Relaxed structures from a DFT study of CH3C(C)C(CC)CHCHCC adsorbed on Ru(0001)

They can include metastable forms and reference structures, such as a clean host or a free molecule. Learned potentials proposed many of the starting structures, and made any amorphous part.

A slab (C10H5Ru100), relaxed in rev-vdW-DF2 with the first 50 atoms held:
115
Lattice="13.5531 0 0 -6.7765 11.7373 0 0 0 25" pbc="T T F"
Ru 0 1.565 6
Ru 2.711 1.565 6
Ru 5.421 1.565 6
Ru 8.132 1.565 6
Ru 10.842 1.565 6
Ru -1.355 3.912 6
Ru 1.355 3.912 6
Ru 4.066 3.912 6
Ru 6.777 3.912 6
Ru 9.487 3.912 6
Ru -2.711 6.26 6
Ru 0 6.26 6
Ru 2.711 6.26 6
Ru 5.421 6.26 6
Ru 8.132 6.26 6
Ru -4.066 8.607 6
Ru -1.355 8.607 6
Ru 1.355 8.607 6
Ru 4.066 8.607 6
Ru 6.776 8.607 6
Ru -5.421 10.955 6
Ru -2.711 10.955 6
Ru 0 10.955 6
Ru 2.711 10.955 6
Ru 5.421 10.955 6
Ru 1.355 0.782 8.138
Ru 4.066 0.782 8.138
Ru 6.777 0.782 8.138
Ru 9.487 0.782 8.138
Ru 12.198 0.782 8.138
Ru 0 3.13 8.138
Ru 2.711 3.13 8.138
Ru 5.421 3.13 8.138
Ru 8.132 3.13 8.138
Ru 10.843 3.13 8.138
Ru -1.355 5.477 8.138
Ru 1.355 5.477 8.138
Ru 4.066 5.477 8.138
Ru 6.777 5.477 8.138
Ru 9.487 5.477 8.138
Ru -2.711 7.825 8.138
Ru 0 7.825 8.138
Ru 2.711 7.825 8.138
Ru 5.421 7.825 8.138
Ru 8.132 7.825 8.138
Ru -4.066 10.172 8.138
Ru -1.355 10.172 8.138
Ru 1.355 10.172 8.138
Ru 4.066 10.172 8.138
Ru 6.777 10.172 8.138
Ru 8.132 1.529 10.243
Ru 6.756 3.929 10.212
Ru -4.062 8.617 10.236
Ru 2.719 10.944 10.238
Ru 0.003 1.571 10.276
Ru 2.716 1.565 10.271
Ru 5.422 1.585 10.289
Ru 10.843 1.57 10.282
Ru -1.348 3.921 10.257
Ru 1.362 3.906 10.279
Ru 4.068 3.904 10.288
Ru 9.48 3.915 10.253
Ru -2.722 6.257 10.302
Ru 0.004 6.266 10.275
Ru 2.708 6.264 10.279
Ru 5.409 6.266 10.266
Ru 8.137 6.258 10.316
Ru -1.347 8.608 10.268
Ru 1.359 8.605 10.276
Ru 4.062 8.61 10.274
Ru 6.766 8.617 10.269
Ru -5.412 10.954 10.282
Ru -2.72 10.954 10.285
Ru 0.006 10.95 10.275
Ru 5.409 10.961 10.282
Ru 6.75 0.73 12.333
Ru 1.359 0.773 12.347
Ru 4.08 0.785 12.348
Ru 12.247 0.773 12.347
Ru 0.008 3.128 12.335
Ru 2.719 3.128 12.347
Ru -1.294 5.455 12.343
Ru 1.353 5.472 12.341
Ru 4.025 5.508 12.334
Ru 0.008 7.833 12.339
Ru 2.717 7.828 12.34
Ru 5.421 7.831 12.34
Ru -1.309 10.191 12.33
Ru 1.358 10.192 12.334
Ru 4.066 10.183 12.338
Ru 6.728 10.206 12.33
Ru 9.506 0.788 12.429
Ru 8.172 3.063 12.368
Ru 10.884 3.164 12.412
Ru 6.729 5.56 12.394
Ru -2.605 7.761 12.384
Ru 8.044 7.825 12.372
Ru -4.056 10.249 12.442
Ru 5.393 3.116 12.458
Ru 9.496 5.545 12.633
C -4.057 8.631 13.564
C 9.503 2.302 13.72
C 6.735 3.956 13.683
C 8.008 4.463 13.922
C -4.005 7.302 14.04
C 10.016 3.254 14.638
C 9.261 4.531 14.663
C 9.533 6.852 15.419
H 11.566 2.029 15.486
C 11.008 2.945 15.722
C 9.453 5.538 15.719
H -1.83 3.772 15.853
H -3.97 7.612 16.205
H 10.486 2.795 16.684
H 9.508 5.196 16.757

A slab (C10H5Ru100), relaxed in rev-vdW-DF2 with the first 50 atoms held:
115
Lattice="13.5531 0 0 -6.7765 11.7373 0 0 0 25" pbc="T T F"
Ru 0 1.565 6
Ru 2.711 1.565 6
Ru 5.421 1.565 6
Ru 8.132 1.565 6
Ru 10.842 1.565 6
Ru -1.355 3.912 6
Ru 1.355 3.912 6
Ru 4.066 3.912 6
Ru 6.777 3.912 6
Ru 9.487 3.912 6
Ru -2.711 6.26 6
Ru 0 6.26 6
Ru 2.711 6.26 6
Ru 5.421 6.26 6
Ru 8.132 6.26 6
Ru -4.066 8.607 6
Ru -1.355 8.607 6
Ru 1.355 8.607 6
Ru 4.066 8.607 6
Ru 6.776 8.607 6
Ru -5.421 10.955 6
Ru -2.711 10.955 6
Ru 0 10.955 6
Ru 2.711 10.955 6
Ru 5.421 10.955 6
Ru 1.355 0.782 8.138
Ru 4.066 0.782 8.138
Ru 6.777 0.782 8.138
Ru 9.487 0.782 8.138
Ru 12.198 0.782 8.138
Ru 0 3.13 8.138
Ru 2.711 3.13 8.138
Ru 5.421 3.13 8.138
Ru 8.132 3.13 8.138
Ru 10.843 3.13 8.138
Ru -1.355 5.477 8.138
Ru 1.355 5.477 8.138
Ru 4.066 5.477 8.138
Ru 6.777 5.477 8.138
Ru 9.487 5.477 8.138
Ru -2.711 7.825 8.138
Ru 0 7.825 8.138
Ru 2.711 7.825 8.138
Ru 5.421 7.825 8.138
Ru 8.132 7.825 8.138
Ru -4.066 10.172 8.138
Ru -1.355 10.172 8.138
Ru 1.355 10.172 8.138
Ru 4.066 10.172 8.138
Ru 6.777 10.172 8.138
Ru -0.01 1.562 10.24
Ru -2.708 10.939 10.247
Ru 2.695 1.568 10.275
Ru 5.415 1.563 10.255
Ru 8.138 1.567 10.283
Ru 10.84 1.562 10.292
Ru -1.361 3.906 10.281
Ru 1.356 3.915 10.286
Ru 4.045 3.921 10.25
Ru 6.784 3.913 10.281
Ru 9.489 3.917 10.259
Ru -2.717 6.257 10.277
Ru 0.001 6.262 10.275
Ru 2.709 6.264 10.274
Ru 5.415 6.261 10.277
Ru 8.131 6.254 10.273
Ru -4.052 8.61 10.28
Ru -1.359 8.599 10.274
Ru 1.358 8.608 10.273
Ru 4.069 8.614 10.279
Ru 6.773 8.605 10.269
Ru -5.418 10.927 10.251
Ru -0.007 10.938 10.267
Ru 2.709 10.958 10.273
Ru 5.416 10.963 10.281
Ru 1.358 0.77 12.338
Ru 5.421 3.191 12.341
Ru 10.787 3.155 12.334
Ru -1.347 5.478 12.334
Ru 1.35 5.524 12.342
Ru 4.059 5.497 12.327
Ru 6.773 5.527 12.339
Ru 9.478 5.477 12.336
Ru -2.719 7.771 12.344
Ru 0.003 7.827 12.344
Ru 2.72 7.833 12.34
Ru 5.426 7.821 12.338
Ru 8.139 7.844 12.338
Ru 6.789 10.13 12.334
Ru 1.341 10.181 12.336
Ru 4.069 10.191 12.344
Ru 6.808 0.743 12.418
Ru 9.521 0.749 12.354
Ru 4.024 0.823 12.395
Ru -0.025 3.219 12.374
Ru -4.106 10.12 12.404
Ru -1.276 10.115 12.414
Ru 12.156 0.766 12.452
Ru 8.127 3.129 12.452
Ru 2.734 3.183 12.561
C -2.626 10.88 13.632
C -0.075 1.62 13.691
C 6.845 2.438 13.812
C 5.72 1.694 13.977
C 1.218 1.964 14.021
C 4.375 1.462 14.48
C 3.794 0.129 14.601
C 3.554 2.682 14.711
C 2.131 2.805 14.72
H 4.088 3.516 15.177
H -4.955 11.151 15.198
H 1.71 3.644 15.284
C -4.037 11.566 15.634
H 2.491 0.706 16.244
H -3.612 10.793 16.297

A slab (C10H5Ru100), relaxed in rev-vdW-DF2 with the first 50 atoms held:
115
Lattice="13.5531 0 0 -6.7765 11.7373 0 0 0 25" pbc="T T F"
Ru 0 1.565 6
Ru 2.711 1.565 6
Ru 5.421 1.565 6
Ru 8.132 1.565 6
Ru 10.842 1.565 6
Ru -1.355 3.912 6
Ru 1.355 3.912 6
Ru 4.066 3.912 6
Ru 6.777 3.912 6
Ru 9.487 3.912 6
Ru -2.711 6.26 6
Ru 0 6.26 6
Ru 2.711 6.26 6
Ru 5.421 6.26 6
Ru 8.132 6.26 6
Ru -4.066 8.607 6
Ru -1.355 8.607 6
Ru 1.355 8.607 6
Ru 4.066 8.607 6
Ru 6.776 8.607 6
Ru -5.421 10.955 6
Ru -2.711 10.955 6
Ru 0 10.955 6
Ru 2.711 10.955 6
Ru 5.421 10.955 6
Ru 1.355 0.782 8.138
Ru 4.066 0.782 8.138
Ru 6.777 0.782 8.138
Ru 9.487 0.782 8.138
Ru 12.198 0.782 8.138
Ru 0 3.13 8.138
Ru 2.711 3.13 8.138
Ru 5.421 3.13 8.138
Ru 8.132 3.13 8.138
Ru 10.843 3.13 8.138
Ru -1.355 5.477 8.138
Ru 1.355 5.477 8.138
Ru 4.066 5.477 8.138
Ru 6.777 5.477 8.138
Ru 9.487 5.477 8.138
Ru -2.711 7.825 8.138
Ru 0 7.825 8.138
Ru 2.711 7.825 8.138
Ru 5.421 7.825 8.138
Ru 8.132 7.825 8.138
Ru -4.066 10.172 8.138
Ru -1.355 10.172 8.138
Ru 1.355 10.172 8.138
Ru 4.066 10.172 8.138
Ru 6.777 10.172 8.138
Ru 6.786 3.906 10.235
Ru 0.003 1.562 10.265
Ru 2.71 1.569 10.293
Ru 5.421 1.551 10.259
Ru 8.134 1.574 10.279
Ru 10.839 1.566 10.264
Ru -1.361 3.921 10.256
Ru 1.347 3.929 10.27
Ru 4.063 3.927 10.337
Ru 9.473 3.903 10.277
Ru 0.018 6.248 10.287
Ru -2.709 6.265 10.276
Ru 2.702 6.258 10.258
Ru 5.42 6.253 10.29
Ru 8.148 6.261 10.278
Ru -4.061 8.615 10.272
Ru -1.357 8.605 10.275
Ru 1.349 8.613 10.26
Ru 4.072 8.609 10.266
Ru 6.784 8.609 10.27
Ru -5.418 10.948 10.274
Ru -2.708 10.946 10.274
Ru 0.001 10.952 10.273
Ru 2.713 10.958 10.265
Ru 5.42 10.955 10.267
Ru 1.353 0.726 12.332
Ru 6.774 0.733 12.332
Ru 4.088 0.76 12.338
Ru 9.479 0.793 12.341
Ru 12.196 0.783 12.333
Ru 10.831 3.132 12.342
Ru -1.37 5.499 12.337
Ru 9.543 5.498 12.331
Ru -2.697 7.814 12.337
Ru -0.025 7.831 12.339
Ru 8.149 7.832 12.336
Ru 5.463 7.883 12.34
Ru -4.06 10.176 12.34
Ru -1.343 10.166 12.338
Ru 1.361 10.185 12.331
Ru 4.069 10.191 12.334
Ru 6.761 10.175 12.332
Ru -0.145 3.041 12.385
Ru 2.725 3.026 12.435
Ru 5.357 3.053 12.378
Ru 8.196 3.09 12.435
Ru 6.804 5.609 12.376
Ru 2.72 7.952 12.378
Ru 1.37 5.44 12.564
Ru 4.19 5.421 12.556
C 6.821 3.952 13.536
C 1.121 3.722 13.664
C 2.805 6.723 13.808
C 5.609 4.47 14.055
C 2.773 5.438 14.165
C 1.879 3.379 14.831
H 1.047 1.422 15.132
C 2.871 4.347 15.079
C 5.277 4.405 15.465
C 1.638 2.171 15.68
C 4.014 4.241 15.948
H 2.584 1.712 16.002
H 6.123 4.307 16.152
H 1.066 2.451 16.581
H 3.872 3.912 16.981

A slab (C10H5Ru100), relaxed in rev-vdW-DF2 with the first 50 atoms held:
115
Lattice="13.5531 0 0 -6.7765 11.7373 0 0 0 25" pbc="T T F"
Ru 0 1.565 6
Ru 2.711 1.565 6
Ru 5.421 1.565 6
Ru 8.132 1.565 6
Ru 10.842 1.565 6
Ru -1.355 3.912 6
Ru 1.355 3.912 6
Ru 4.066 3.912 6
Ru 6.777 3.912 6
Ru 9.487 3.912 6
Ru -2.711 6.26 6
Ru 0 6.26 6
Ru 2.711 6.26 6
Ru 5.421 6.26 6
Ru 8.132 6.26 6
Ru -4.066 8.607 6
Ru -1.355 8.607 6
Ru 1.355 8.607 6
Ru 4.066 8.607 6
Ru 6.776 8.607 6
Ru -5.421 10.955 6
Ru -2.711 10.955 6
Ru 0 10.955 6
Ru 2.711 10.955 6
Ru 5.421 10.955 6
Ru 1.355 0.782 8.138
Ru 4.066 0.782 8.138
Ru 6.777 0.782 8.138
Ru 9.487 0.782 8.138
Ru 12.198 0.782 8.138
Ru 0 3.13 8.138
Ru 2.711 3.13 8.138
Ru 5.421 3.13 8.138
Ru 8.132 3.13 8.138
Ru 10.843 3.13 8.138
Ru -1.355 5.477 8.138
Ru 1.355 5.477 8.138
Ru 4.066 5.477 8.138
Ru 6.777 5.477 8.138
Ru 9.487 5.477 8.138
Ru -2.711 7.825 8.138
Ru 0 7.825 8.138
Ru 2.711 7.825 8.138
Ru 5.421 7.825 8.138
Ru 8.132 7.825 8.138
Ru -4.066 10.172 8.138
Ru -1.355 10.172 8.138
Ru 1.355 10.172 8.138
Ru 4.066 10.172 8.138
Ru 6.777 10.172 8.138
Ru -1.401 3.946 10.219
Ru 1.374 3.926 10.212
Ru -5.412 10.96 10.25
Ru 0.017 1.544 10.281
Ru 2.699 1.546 10.281
Ru 5.426 1.565 10.273
Ru 8.128 1.561 10.273
Ru 10.836 1.567 10.267
Ru 4.071 3.923 10.275
Ru 6.781 3.91 10.268
Ru 9.484 3.909 10.281
Ru 0.007 6.242 10.303
Ru -2.707 6.26 10.284
Ru 2.703 6.258 10.286
Ru 5.428 6.264 10.279
Ru 8.126 6.255 10.276
Ru -4.065 8.62 10.284
Ru -1.353 8.601 10.27
Ru 1.358 8.603 10.279
Ru 4.064 8.604 10.271
Ru 6.781 8.62 10.29
Ru 0.004 10.95 10.278
Ru 2.706 10.95 10.273
Ru -2.717 10.954 10.268
Ru 5.432 10.951 10.275
Ru 12.137 0.748 12.33
Ru 4.11 0.788 12.346
Ru 6.764 0.772 12.339
Ru 9.498 0.775 12.337
Ru -0.037 3.136 12.277
Ru 5.433 3.13 12.34
Ru 8.141 3.124 12.342
Ru 4.112 5.501 12.337
Ru 6.778 5.467 12.341
Ru 9.453 5.497 12.342
Ru -2.704 7.831 12.35
Ru 0.008 7.796 12.349
Ru 2.704 7.812 12.348
Ru 5.424 7.837 12.341
Ru 8.137 7.778 12.338
Ru -1.358 10.154 12.34
Ru 1.356 10.168 12.342
Ru 4.067 10.171 12.338
Ru 2.853 3.072 12.367
Ru 10.779 3.092 12.405
Ru -1.397 5.54 12.44
Ru -3.989 10.136 12.427
Ru 6.717 10.129 12.418
Ru 1.384 5.516 12.471
Ru 1.318 0.942 12.792
C 1.478 3.803 13.571
C -1.399 3.898 13.661
C -5.367 10.683 13.726
C 0.83 2.598 14.039
C -5.707 11.707 14.557
C -1.203 3.459 15.007
C -0.116 2.552 15.158
H 10.675 4.572 15.746
C 0.596 0.301 15.828
C -0.04 1.51 16.106
C -2.158 3.825 16.103
H 10.825 2.944 16.441
H -6.193 11.248 16.584
H -0.617 1.587 17.031
H -1.622 4.231 16.975
